Relaxed structures from a DFT study of HBr adsorbed on bare amorphous InGaZnO4

They can include metastable forms and reference structures, such as a clean host or a free molecule. Learned potentials proposed many of the starting structures, and made any amorphous part.

A slab (BrGa12H7In12O51Zn12), relaxed in r2SCAN+rVV10 with the first 49 atoms held:
95
Lattice="10.829 0 0 0.3179 10.7511 0 0 0 28" pbc="T T F"
H 6.159 1.301 5.038
H 9.985 6.903 5
O 6.706 1.677 5.732
H 1.831 8.44 5.737
O 10.09 6.826 5.95
H 6.772 5.285 6.134
O 8.868 9.608 6.05
O 2.513 8.651 6.381
H 3.297 10.146 6.561
Zn 3.717 7.121 6.902
Zn 6.086 3.032 7.03
O 6.423 4.947 6.963
O 2.601 5.678 7.016
In 7.698 0.346 7.124
Zn 0.766 6.134 7.088
Ga 9.493 8.29 7.071
O 3.888 10.652 7.162
O 5.386 7.717 7.442
O 4.489 2.702 8.114
O 0.259 7.92 8.051
O 1.716 3.176 8.243
Zn 1.709 9.127 8.236
Ga 4.83 9.322 8.173
O 7.258 2.042 8.269
In 2.622 1.39 8.402
H 9.552 5.044 8.396
O 10.501 5.272 8.447
O 8.415 7.617 8.45
O 6.345 10.305 8.376
In 3.377 4.463 8.578
In 6.727 6.307 8.645
O 9.246 10.389 8.787
O 0.994 0.127 8.881
O 3.435 8.629 9.243
In 5.629 1.426 9.6
O 8.09 4.944 9.619
O 4.987 5.459 9.582
Ga 10.218 0.599 9.681
O 9.913 2.411 9.734
Zn 8.079 2.971 9.749
In 10.23 7.105 9.838
In 7.68 9.351 9.783
In 0.573 3.853 9.89
O 3.678 0.929 10.12
O 2.184 5.177 10.183
Zn 4.381 7.154 10.381
O 6.287 7.765 10.385
O 6.467 2.804 10.964
Zn 2.419 8.977 10.968
O 6.556 0.074 10.997
O 0.614 8.374 10.999
Zn 5.692 4.559 11.246
O 10.429 5.517 11.197
O 8.831 8.295 11.181
Ga 8.688 5.001 11.426
O 9.932 0.284 11.526
O 1.494 2.598 11.483
Ga 2.899 1.347 11.76
O 3.239 7.279 11.946
O 7.127 5.651 12.149
Ga 7.112 7.512 12.125
Ga 10.227 9.234 12.075
O 2.538 10.45 12.096
In 2.294 5.375 12.217
O 9.004 3.416 12.314
O 4.159 4.438 12.453
In 10.637 2.008 12.6
In 6.357 1.151 12.681
O 4.305 1.679 12.949
O 5.814 8.446 13.204
O 8.36 7.774 13.553
Zn 4.03 7.809 13.688
Ga 4.727 3.342 13.775
O 1.181 4.669 13.846
O 10.671 9.572 13.866
Zn 2.01 10.312 13.916
O 1.32 1.401 14.037
O 6.526 2.893 13.957
Ga 8.276 3.41 14.045
O 7.501 10.647 14.199
Zn 9.052 0.133 14.426
O 9.412 1.979 14.407
Ga 7.059 8.889 14.508
O 2.539 8.659 14.621
Zn 0.826 8.062 14.84
O 8.869 4.952 14.888
Ga 8.588 6.827 15.132
In 1.747 2.979 15.174
Ga 10.756 5.086 15.233
Br 4.746 6.009 15.231
O 3.829 3.065 15.417
O 10.446 6.875 15.526
H 4.031 3.854 15.954
O 7.516 7.989 16.023
O 0.583 3.955 16.457

A slab (BrGa12H7In12O51Zn12), relaxed in r2SCAN+rVV10 with the first 49 atoms held:
95
Lattice="10.829 0 0 0.3179 10.7511 0 0 0 28" pbc="T T F"
H 6.159 1.301 5.038
H 9.985 6.903 5
O 6.706 1.677 5.732
H 1.831 8.44 5.737
O 10.09 6.826 5.95
H 6.772 5.285 6.134
O 8.868 9.608 6.05
O 2.513 8.651 6.381
H 3.297 10.146 6.561
Zn 3.717 7.121 6.902
Zn 6.086 3.032 7.03
O 6.423 4.947 6.963
O 2.601 5.678 7.016
In 7.698 0.346 7.124
Zn 0.766 6.134 7.088
Ga 9.493 8.29 7.071
O 3.888 10.652 7.162
O 5.386 7.717 7.442
O 4.489 2.702 8.114
O 0.259 7.92 8.051
O 1.716 3.176 8.243
Zn 1.709 9.127 8.236
Ga 4.83 9.322 8.173
O 7.258 2.042 8.269
In 2.622 1.39 8.402
H 9.552 5.044 8.396
O 10.501 5.272 8.447
O 8.415 7.617 8.45
O 6.345 10.305 8.376
In 3.377 4.463 8.578
In 6.727 6.307 8.645
O 9.246 10.389 8.787
O 0.994 0.127 8.881
O 3.435 8.629 9.243
In 5.629 1.426 9.6
O 8.09 4.944 9.619
O 4.987 5.459 9.582
Ga 10.218 0.599 9.681
O 9.913 2.411 9.734
Zn 8.079 2.971 9.749
In 10.23 7.105 9.838
In 7.68 9.351 9.783
In 0.573 3.853 9.89
O 3.678 0.929 10.12
O 2.184 5.177 10.183
Zn 4.381 7.154 10.381
O 6.287 7.765 10.385
O 6.467 2.804 10.964
Zn 2.419 8.977 10.968
O 0.6 8.454 10.919
O 6.559 0.058 11.018
O 10.428 5.537 11.196
O 8.81 8.294 11.226
Zn 5.687 4.549 11.29
O 1.506 2.449 11.398
Ga 8.699 4.992 11.416
O 9.971 0.308 11.507
Ga 2.931 1.258 11.81
O 3.238 7.312 11.926
Ga 7.093 7.499 12.099
Ga 10.234 9.278 12.056
In 2.372 5.389 12.232
O 7.156 5.658 12.168
O 9.023 3.413 12.293
O 2.891 10.242 12.293
In 10.664 2.017 12.626
O 4.268 4.57 12.608
In 6.452 1.205 12.669
O 4.385 1.679 12.884
O 5.758 8.365 13.279
Zn 3.825 8.464 13.41
O 8.28 7.803 13.606
Ga 4.704 3.277 13.849
O 1.22 4.652 13.788
O 10.687 9.605 13.8
O 6.555 2.911 13.934
O 1.415 1.487 13.974
Ga 8.303 3.371 14.03
Zn 1.867 10.384 13.993
O 7.55 10.681 14.261
O 9.41 1.945 14.363
Ga 7.049 8.976 14.422
Zn 9.139 0.126 14.812
O 8.889 4.926 14.847
O 2.502 8.76 14.759
Ga 8.703 6.757 15.014
In 1.968 3.026 15.23
Ga 10.827 5.035 15.169
Zn 0.707 8.363 15.203
O 3.916 3.314 15.437
O 10.475 6.826 15.488
O 7.42 7.854 15.987
O 0.543 3.854 16.375
H 7.746 8.276 16.794
Br 10.223 9.871 16.881

A slab (BrGa12H7In12O51Zn12), relaxed in r2SCAN+rVV10 with the first 49 atoms held:
95
Lattice="10.829 0 0 0.3179 10.7511 0 0 0 28" pbc="T T F"
H 6.159 1.301 5.038
H 9.985 6.903 5
O 6.706 1.677 5.732
H 1.831 8.44 5.737
O 10.09 6.826 5.95
H 6.772 5.285 6.134
O 8.868 9.608 6.05
O 2.513 8.651 6.381
H 3.297 10.146 6.561
Zn 3.717 7.121 6.902
Zn 6.086 3.032 7.03
O 6.423 4.947 6.963
O 2.601 5.678 7.016
In 7.698 0.346 7.124
Zn 0.766 6.134 7.088
Ga 9.493 8.29 7.071
O 3.888 10.652 7.162
O 5.386 7.717 7.442
O 4.489 2.702 8.114
O 0.259 7.92 8.051
O 1.716 3.176 8.243
Zn 1.709 9.127 8.236
Ga 4.83 9.322 8.173
O 7.258 2.042 8.269
In 2.622 1.39 8.402
H 9.552 5.044 8.396
O 10.501 5.272 8.447
O 8.415 7.617 8.45
O 6.345 10.305 8.376
In 3.377 4.463 8.578
In 6.727 6.307 8.645
O 9.246 10.389 8.787
O 0.994 0.127 8.881
O 3.435 8.629 9.243
In 5.629 1.426 9.6
O 8.09 4.944 9.619
O 4.987 5.459 9.582
Ga 10.218 0.599 9.681
O 9.913 2.411 9.734
Zn 8.079 2.971 9.749
In 10.23 7.105 9.838
In 7.68 9.351 9.783
In 0.573 3.853 9.89
O 3.678 0.929 10.12
O 2.184 5.177 10.183
Zn 4.381 7.154 10.381
O 6.287 7.765 10.385
O 6.467 2.804 10.964
Zn 2.419 8.977 10.968
O 6.555 0.069 11.012
O 0.619 8.377 10.984
O 10.452 5.525 11.2
O 8.848 8.291 11.17
Zn 5.701 4.561 11.288
O 1.489 2.539 11.374
Ga 8.719 4.973 11.418
O 9.983 0.289 11.537
Ga 2.855 1.303 11.782
O 3.183 7.261 11.89
Ga 7.227 7.494 12.083
Ga 10.252 9.242 12.071
In 2.154 5.416 12.211
O 7.181 5.644 12.156
O 2.628 10.358 12.25
O 9.002 3.391 12.293
In 10.674 2.09 12.633
In 6.329 1.202 12.663
O 4.326 4.878 12.747
O 4.312 1.864 12.788
O 5.819 8.152 13.2
Zn 4.4 6.922 13.397
O 8.415 7.832 13.565
O 1.026 4.572 13.711
O 1.416 1.588 13.941
O 6.513 2.914 13.921
Ga 4.687 3.385 13.856
O 10.676 9.572 13.861
Ga 8.268 3.37 14.032
Zn 1.838 10.444 13.972
O 7.388 10.575 14.166
Zn 8.953 0.083 14.352
O 9.349 1.904 14.363
Ga 6.99 8.815 14.484
O 8.838 4.93 14.824
Ga 8.544 6.776 15.103
In 1.927 3.094 15.239
Ga 10.734 5.068 15.171
Zn 0.655 8.268 15.238
Br 2.963 6.82 15.309
O 3.885 3.34 15.427
O 10.364 6.844 15.559
O 1.74 9.737 15.762
O 7.291 7.782 15.95
H 2.558 9.421 16.16
O 0.503 3.911 16.378

A slab (BrGa12H7In12O51Zn12), relaxed in r2SCAN+rVV10 with the first 49 atoms held:
95
Lattice="10.829 0 0 0.3179 10.7511 0 0 0 28" pbc="T T F"
H 6.159 1.301 5.038
H 9.985 6.903 5
O 6.706 1.677 5.732
H 1.831 8.44 5.737
O 10.09 6.826 5.95
H 6.772 5.285 6.134
O 8.868 9.608 6.05
O 2.513 8.651 6.381
H 3.297 10.146 6.561
Zn 3.717 7.121 6.902
Zn 6.086 3.032 7.03
O 6.423 4.947 6.963
O 2.601 5.678 7.016
In 7.698 0.346 7.124
Zn 0.766 6.134 7.088
Ga 9.493 8.29 7.071
O 3.888 10.652 7.162
O 5.386 7.717 7.442
O 4.489 2.702 8.114
O 0.259 7.92 8.051
O 1.716 3.176 8.243
Zn 1.709 9.127 8.236
Ga 4.83 9.322 8.173
O 7.258 2.042 8.269
In 2.622 1.39 8.402
H 9.552 5.044 8.396
O 10.501 5.272 8.447
O 8.415 7.617 8.45
O 6.345 10.305 8.376
In 3.377 4.463 8.578
In 6.727 6.307 8.645
O 9.246 10.389 8.787
O 0.994 0.127 8.881
O 3.435 8.629 9.243
In 5.629 1.426 9.6
O 8.09 4.944 9.619
O 4.987 5.459 9.582
Ga 10.218 0.599 9.681
O 9.913 2.411 9.734
Zn 8.079 2.971 9.749
In 10.23 7.105 9.838
In 7.68 9.351 9.783
In 0.573 3.853 9.89
O 3.678 0.929 10.12
O 2.184 5.177 10.183
Zn 4.381 7.154 10.381
O 6.287 7.765 10.385
O 6.467 2.804 10.964
Zn 2.419 8.977 10.968
O 6.542 0.062 11.009
O 0.607 8.421 10.96
O 10.433 5.518 11.203
O 8.824 8.277 11.177
Zn 5.708 4.557 11.266
O 1.483 2.472 11.445
Ga 8.693 5.001 11.419
O 9.941 0.273 11.5
Ga 2.916 1.269 11.789
O 3.258 7.336 11.931
Ga 7.115 7.521 12.135
Ga 10.201 9.229 12.086
In 2.398 5.441 12.203
O 7.15 5.662 12.161
O 9.011 3.398 12.29
O 2.858 10.276 12.267
In 10.597 1.961 12.607
O 4.271 4.592 12.583
In 6.393 1.133 12.705
O 4.334 1.705 12.92
O 5.796 8.424 13.261
Zn 3.894 8.419 13.463
O 8.364 7.822 13.561
Ga 4.73 3.325 13.829
O 1.272 4.706 13.801
O 10.684 9.629 13.803
O 6.535 2.884 13.945
Zn 1.842 10.319 13.945
O 1.303 1.436 14
Ga 8.261 3.398 14.008
O 7.572 10.66 14.234
O 9.422 2.033 14.473
Ga 7.08 8.924 14.529
O 2.495 8.699 14.713
Zn 9.117 0.141 14.827
O 8.859 4.982 14.765
Ga 10.731 5.123 14.949
In 2.012 3.014 15.015
Ga 8.607 6.856 15.137
Zn 0.691 8.389 15.254
O 3.882 3.451 15.406
O 10.465 6.827 15.509
H 10.457 2.982 15.918
O 7.39 7.877 15.996
O 0.307 3.668 16.102
Br 10.51 10.069 16.852

A slab (BrGa12H7In12O51Zn12), relaxed in r2SCAN+rVV10 with the first 49 atoms held:
95
Lattice="10.829 0 0 0.3179 10.7511 0 0 0 28" pbc="T T F"
H 6.159 1.301 5.038
H 9.985 6.903 5
O 6.706 1.677 5.732
H 1.831 8.44 5.737
O 10.09 6.826 5.95
H 6.772 5.285 6.134
O 8.868 9.608 6.05
O 2.513 8.651 6.381
H 3.297 10.146 6.561
Zn 3.717 7.121 6.902
Zn 6.086 3.032 7.03
O 6.423 4.947 6.963
O 2.601 5.678 7.016
In 7.698 0.346 7.124
Zn 0.766 6.134 7.088
Ga 9.493 8.29 7.071
O 3.888 10.652 7.162
O 5.386 7.717 7.442
O 4.489 2.702 8.114
O 0.259 7.92 8.051
O 1.716 3.176 8.243
Zn 1.709 9.127 8.236
Ga 4.83 9.322 8.173
O 7.258 2.042 8.269
In 2.622 1.39 8.402
H 9.552 5.044 8.396
O 10.501 5.272 8.447
O 8.415 7.617 8.45
O 6.345 10.305 8.376
In 3.377 4.463 8.578
In 6.727 6.307 8.645
O 9.246 10.389 8.787
O 0.994 0.127 8.881
O 3.435 8.629 9.243
In 5.629 1.426 9.6
O 8.09 4.944 9.619
O 4.987 5.459 9.582
Ga 10.218 0.599 9.681
O 9.913 2.411 9.734
Zn 8.079 2.971 9.749
In 10.23 7.105 9.838
In 7.68 9.351 9.783
In 0.573 3.853 9.89
O 3.678 0.929 10.12
O 2.184 5.177 10.183
Zn 4.381 7.154 10.381
O 6.287 7.765 10.385
O 6.467 2.804 10.964
Zn 2.419 8.977 10.968
O 6.549 0.066 10.999
O 0.609 8.414 10.973
O 10.446 5.519 11.198
O 8.832 8.278 11.174
Zn 5.71 4.571 11.255
Ga 8.712 4.976 11.427
O 9.962 0.281 11.515
O 1.49 2.501 11.451
Ga 2.888 1.263 11.765
O 3.201 7.288 11.881
Ga 7.125 7.499 12.125
Ga 10.212 9.241 12.073
In 2.305 5.405 12.218
O 7.161 5.638 12.156
O 9.05 3.392 12.312
O 2.844 10.293 12.278
In 10.675 1.946 12.649
O 4.271 4.692 12.636
In 6.359 1.124 12.695
O 4.338 1.777 12.814
O 5.77 8.337 13.221
Zn 3.918 8.235 13.423
O 8.302 7.821 13.566
Ga 4.766 3.341 13.716
O 10.562 9.566 13.849
O 1.237 4.701 13.854
O 1.414 1.414 14.04
O 6.552 2.882 13.955
Ga 8.312 3.389 14.036
O 7.478 10.605 14.179
Zn 2.581 10.458 14.255
Zn 9.008 0.119 14.445
O 9.426 1.952 14.422
O 2.5 8.555 14.601
Ga 6.941 8.887 14.565
Zn 0.732 8.148 14.726
O 8.881 4.948 14.853
Ga 8.563 6.824 15.101
In 1.815 3.02 15.183
Ga 10.768 5.117 15.219
O 3.913 3.256 15.382
O 10.415 6.9 15.484
Br 4.226 0.036 15.743
H 4.234 2.412 15.772
O 7.351 7.837 15.998
O 0.59 3.971 16.427

A slab (BrGa12H7In12O51Zn12), relaxed in r2SCAN+rVV10 with the first 49 atoms held:
95
Lattice="10.829 0 0 0.3179 10.7511 0 0 0 28" pbc="T T F"
H 6.159 1.301 5.038
H 9.985 6.903 5
O 6.706 1.677 5.732
H 1.831 8.44 5.737
O 10.09 6.826 5.95
H 6.772 5.285 6.134
O 8.868 9.608 6.05
O 2.513 8.651 6.381
H 3.297 10.146 6.561
Zn 3.717 7.121 6.902
Zn 6.086 3.032 7.03
O 6.423 4.947 6.963
O 2.601 5.678 7.016
In 7.698 0.346 7.124
Zn 0.766 6.134 7.088
Ga 9.493 8.29 7.071
O 3.888 10.652 7.162
O 5.386 7.717 7.442
O 4.489 2.702 8.114
O 0.259 7.92 8.051
O 1.716 3.176 8.243
Zn 1.709 9.127 8.236
Ga 4.83 9.322 8.173
O 7.258 2.042 8.269
In 2.622 1.39 8.402
H 9.552 5.044 8.396
O 10.501 5.272 8.447
O 8.415 7.617 8.45
O 6.345 10.305 8.376
In 3.377 4.463 8.578
In 6.727 6.307 8.645
O 9.246 10.389 8.787
O 0.994 0.127 8.881
O 3.435 8.629 9.243
In 5.629 1.426 9.6
O 8.09 4.944 9.619
O 4.987 5.459 9.582
Ga 10.218 0.599 9.681
O 9.913 2.411 9.734
Zn 8.079 2.971 9.749
In 10.23 7.105 9.838
In 7.68 9.351 9.783
In 0.573 3.853 9.89
O 3.678 0.929 10.12
O 2.184 5.177 10.183
Zn 4.381 7.154 10.381
O 6.287 7.765 10.385
O 6.467 2.804 10.964
Zn 2.419 8.977 10.968
O 6.546 0.068 10.995
O 0.629 8.331 11.134
O 8.845 8.266 11.053
O 10.454 5.498 11.172
Zn 5.752 4.596 11.288
O 1.512 2.408 11.352
Ga 8.725 4.989 11.418
O 9.995 0.187 11.566
Ga 2.975 1.296 11.814
O 3.294 7.365 11.947
Ga 7.299 7.564 12.126
In 2.42 5.44 12.223
O 7.228 5.707 12.192
Ga 10.135 9.092 12.214
O 9.028 3.374 12.262
O 3.027 10.217 12.318
In 6.473 1.22 12.647
In 10.678 2.005 12.572
O 4.308 4.6 12.585
O 4.417 1.729 12.871
Zn 4.152 8.682 13.114
O 6.013 8.384 13.227
O 8.84 7.883 13.364
Ga 4.768 3.324 13.84
O 1.281 4.783 13.82
O 1.5 1.54 13.912
O 6.609 2.921 13.934
Zn 1.946 10.443 13.942
Ga 8.349 3.422 14.021
O 10.886 9.669 13.95
O 7.667 10.62 14.056
Zn 9.144 0.171 14.441
O 9.507 2.007 14.393
O 2.575 8.643 14.65
O 8.939 5.023 14.731
Ga 6.803 9.133 14.743
Ga 8.73 6.923 14.932
Zn 0.751 8.091 14.853
In 2.021 3.109 15.183
Ga 10.794 5.042 15.174
O 3.96 3.4 15.415
H 3.118 8.737 15.453
O 10.518 6.837 15.593
O 7.54 7.904 15.833
Br 4.942 10.213 15.812
O 0.535 3.817 16.325
